Relaxed crystal structures

K2SnSb2Te6 (P-31m), relaxed in r2SCAN:
{"group": "P-31m", "cell": {"a": 7.5, "c": 8.491}, "sites": [["K", "2c", "1/3", "2/3", 0], ["Sn", "1b", 0, 0, 0.5], ["Sb", "2d", "1/3", "2/3", 0.5], ["Te", "6k", 0.3196, 0, 0.2951]]}

K5Sb4 (C2/m), relaxed in r2SCAN:
{"group": "C2/m", "cell": {"a": 12.416, "b": 5.486, "c": 11.346, "beta": 111.85}, "sites": [["K", "2d", 0, 0.5, 0.5], ["K", "4i", 0.3999, 0, 0.1083], ["K", "4i", 0.7461, 0, 0.3337], ["Sb", "4i", 0.1053, 0, 0.1085], ["Sb", "4i", 0.045, 0, 0.3233]]}

K11Sb4 (Pm-3m), relaxed in r2SCAN:
{"group": "Pm-3m", "cell": {"a": 8.438}, "sites": [["Sb", "1a", 0, 0, 0], ["Sb", "3c", 0, 0.5, 0.5], ["K", "3d", 0.5, 0, 0], ["K", "8g", 0.2642, 0.2642, 0.2642]]}

K8Sb (I4/mmm), relaxed in r2SCAN:
{"group": "I4/mmm", "cell": {"a": 13.722, "c": 5.521}, "sites": [["Sb", "2a", 0, 0, 0], ["K", "8h", 0.3665, 0.3665, 0], ["K", "8i", 0.3095, 0, 0]]}

K7Te8 (P2/m), relaxed in r2SCAN:
{"group": "P2/m", "cell": {"a": 10.294, "b": 5.368, "c": 11.822, "beta": 88.43}, "sites": [["K", "1e", 0.5, 0.5, 0], ["K", "1c", 0, 0, 0.5], ["K", "1h", 0.5, 0.5, 0.5], ["K", "2m", 0.3662, 0, 0.2482], ["K", "2n", 0.8762, 0.5, 0.2113], ["Te", "2m", 0.6862, 0, 0.1213], ["Te", "2m", 0.6876, 0, 0.3577], ["Te", "2n", 0.1997, 0.5, 0.1326], ["Te", "2n", 0.1863, 0.5, 0.3682]]}

K3Sb2 (P4/mbm), relaxed in r2SCAN:
{"group": "P4/mbm", "cell": {"a": 8.971, "c": 5.115}, "sites": [["K", "2a", 0, 0, 0], ["K", "4h", 0.171, 0.671, 0.5], ["Sb", "4g", 0.3895, 0.8895, 0]]}

K9Te (P4/nmm), relaxed in r2SCAN:
{"group": "P4/nmm", "origin": 2, "cell": {"a": 5.75, "c": 41.509}, "sites": [["K", "2a", 0.75, 0.25, 0], ["Te", "2c", 0.25, 0.25, 0.0499], ["K", "4f", 0.75, 0.25, 0.0998], ["K", "2c", 0.25, 0.25, 0.1865], ["K", "2c", 0.75, 0.75, 0.2314], ["K", "2c", 0.25, 0.25, 0.2957], ["K", "2c", 0.75, 0.75, 0.3527], ["K", "2c", 0.25, 0.25, 0.4124], ["K", "2c", 0.75, 0.75, 0.4708]]}

KSn2Te3 (P-3m1), relaxed in r2SCAN:
{"group": "P-3m1", "cell": {"a": 4.427, "c": 12.087}, "sites": [["K", "1a", 0, 0, 0], ["Te", "2d", "1/3", "2/3", 0.2021], ["Sn", "2d", "2/3", "1/3", 0.3433], ["Te", "1b", 0, 0, 0.5]]}
